Relaxed structures: In0.3125Ga0.6875As0.75Sb0.25/Al0.875Ga0.125As0.4375Sb0.5625 on InP(001)

Each layer is strained to the substrate's lattice, and an alloy is one quasirandom cell.

A superlattice of the two layers (Al22As29Ga17In9Sb19), relaxed in r2SCAN:
96
Lattice="8.3226 0 0 0 8.3226 0 0 0 35.719" pbc="T T T"
Ga 4.072 4.068 0.626
Ga 0.081 4.164 0.608
Ga 4.172 0.066 0.675
In 8.286 8.311 0.714
As 2.195 0.033 2.075
As 2.082 4.113 2.059
Sb 6.229 4.214 2.134
As 6.099 8.274 2.174
In 2.206 6.249 3.581
In 2.116 2.052 3.707
Ga 6.091 6.349 3.67
In 6.213 1.983 3.794
Sb 8.245 6.386 5.133
As 0.025 1.899 5.27
As 4.22 6.291 5.266
As 4.142 2.057 5.373
In 8.309 4.087 6.626
Ga 4.178 4.195 6.597
Ga 4.162 8.321 6.78
Ga 0.003 0.038 6.852
As 2.095 0.005 8.206
As 6.231 0.016 8.222
Sb 2.184 4.175 8.247
Sb 6.14 4.161 8.27
Ga 2.126 1.982 9.69
Ga 6.201 1.99 9.707
Ga 6.215 6.346 9.692
Ga 2.11 6.358 9.68
As 0 2.113 11.013
As 0.011 6.219 10.996
As 4.165 2.011 11.113
As 4.152 6.312 11.094
Ga 0.056 4.178 12.385
Ga 4.106 4.161 12.382
Ga 4.165 8.321 12.544
In 8.295 8.313 12.57
As 2.094 4.147 13.781
As 2.187 0.016 13.947
Sb 6.226 4.24 13.934
As 6.113 8.254 14.035
In 2.181 6.201 15.407
In 2.129 2.121 15.469
Ga 6.117 6.332 15.526
In 6.2 2.009 15.594
Sb 8.259 6.269 17.023
As 0.042 2.044 17.061
As 4.207 6.263 17.076
As 4.124 2.078 17.172
Al 8.299 4.047 18.435
Al 4.187 4.187 18.439
Al 4.068 8.315 18.518
Al 0.104 0.107 18.551
As 2.087 0.03 20.005
Sb 6.247 0.035 20.042
Sb 2.076 4.16 19.983
Sb 6.252 4.126 20.069
Al 1.995 6.35 21.435
Al 2.097 2 21.511
Al 6.366 6.252 21.598
Al 6.228 2.068 21.701
As 0.069 2.068 22.953
As 4.094 2.064 22.989
As 0.081 6.258 22.976
Sb 4.12 6.254 22.997
Al 0.112 0.01 24.339
Al 0.122 4.152 24.329
Ga 4.057 0.101 24.469
Al 4.033 4.041 24.454
As 2.036 0.029 25.869
Sb 6.278 0.042 25.856
As 2.035 4.124 25.878
Sb 6.276 4.115 25.869
Ga 2.067 6.245 27.208
Al 1.982 2.071 27.294
Al 6.24 6.258 27.385
Al 6.372 2.059 27.511
As 0.084 2.043 28.874
Sb 4.111 2.046 28.874
Sb 0.058 6.261 28.889
Sb 4.091 6.277 28.879
Al 0.044 4.029 30.304
Al 0.121 0.115 30.413
Al 4.129 4.157 30.409
Al 4.025 0.009 30.539
Sb 6.278 0.033 31.946
Sb 6.277 4.114 31.901
As 2.026 0.055 31.988
Sb 2.052 4.119 31.979
Al 1.963 6.344 33.377
Al 2.078 1.991 33.536
Al 6.378 6.214 33.463
Al 6.235 2.094 33.586
As 4.148 2.047 34.929
As 0.005 2.137 34.907
As 0.04 6.179 34.886
Sb 4.141 6.252 34.871
